Relaxed structures: GaAs0.4375Sb0.5625/In0.5Al0.1875Ga0.3125As on InP(001)

Each layer is strained to the substrate's lattice, and an alloy is one quasirandom cell.

A superlattice of the two layers (Al4As33Ga30In14Sb15), relaxed in r2SCAN:
96
Lattice="8.3226 0 0 0 8.3226 0 0 0 35.3327" pbc="T T T"
Ga 4.187 4.144 0.74
Ga 8.297 4.185 0.688
Ga 0.052 8.308 0.741
Ga 4.103 0.011 0.814
As 2.053 0.007 2.187
Sb 2.061 4.167 2.211
Sb 6.266 0.015 2.301
Sb 6.265 4.139 2.306
Ga 2.073 6.35 3.627
Ga 2.009 1.99 3.675
Ga 6.243 6.242 3.821
Ga 6.352 2.073 3.893
As 0.09 2.06 5.227
Sb 4.109 2.061 5.258
Sb 0.065 6.253 5.269
Sb 4.091 6.259 5.271
Ga 0.107 0.111 6.713
Ga 0.119 4.043 6.693
Ga 4.049 0.004 6.837
Ga 4.033 4.154 6.809
As 2.038 0.03 8.22
Sb 6.277 0.033 8.199
As 2.037 4.126 8.221
Sb 6.273 4.129 8.203
Ga 1.985 6.242 9.534
Ga 2.066 2.076 9.624
Ga 6.368 6.258 9.709
Ga 6.247 2.064 9.797
As 4.106 2.058 11.045
As 0.049 2.061 11.067
As 0.071 6.265 11.073
Sb 4.122 6.251 11.068
Ga 0.044 4.157 12.372
Ga 0.107 0.012 12.482
Ga 4.042 0.116 12.542
Ga 4.133 4.033 12.468
Sb 6.279 4.113 13.926
Sb 6.248 0.04 13.956
As 2.062 0.064 14.001
Sb 2.055 4.125 14
Ga 6.21 6.228 15.424
Ga 2.103 6.349 15.369
Ga 1.988 2.005 15.544
Ga 6.356 2.085 15.565
Sb 0.009 6.265 16.89
As 0.004 2.053 16.991
Sb 4.177 2.125 17.021
Sb 4.142 6.199 16.985
In 8.287 0.043 18.647
In 8.319 4.112 18.595
Ga 4.157 4.172 18.623
In 4.195 8.31 18.734
As 2.177 4.149 20.043
As 6.139 4.246 20.087
As 2.055 0.016 20.189
As 6.267 8.241 20.291
Al 6.219 6.188 21.615
In 2.123 2.128 21.684
In 6.203 2.14 21.666
In 2.099 6.2 21.654
As 8.204 6.122 23.046
As 4.276 6.235 23.129
As 8.319 2.194 23.174
As 4.168 2.082 23.284
Ga 4.193 4.199 24.546
Ga 8.284 4.196 24.548
In 8.284 8.285 24.545
Ga 4.2 8.28 24.552
As 2.079 4.274 25.836
As 6.235 4.173 25.946
As 2.188 8.216 25.944
As 6.132 0.002 26.054
In 2.114 2.122 27.337
Ga 6.199 2.126 27.34
Al 2.118 6.205 27.328
Al 6.208 6.213 27.336
As -0.001 6.233 28.584
As 8.208 2.085 28.719
As 4.167 6.121 28.715
As 4.27 2.196 28.84
In 8.273 4.207 30.229
In 4.197 8.282 30.204
In 8.277 8.273 30.205
Ga 4.211 4.202 30.253
As 2.174 4.174 31.61
As 2.077 8.315 31.688
As 6.147 4.284 31.781
As 6.235 8.192 31.816
In 2.095 2.106 33.184
In 6.227 2.074 33.207
In 2.118 6.222 33.22
Al 6.212 6.245 33.275
As 0.009 2.081 34.74
As 8.247 6.246 34.666
As 4.151 2.059 34.774
As 4.244 6.255 34.758
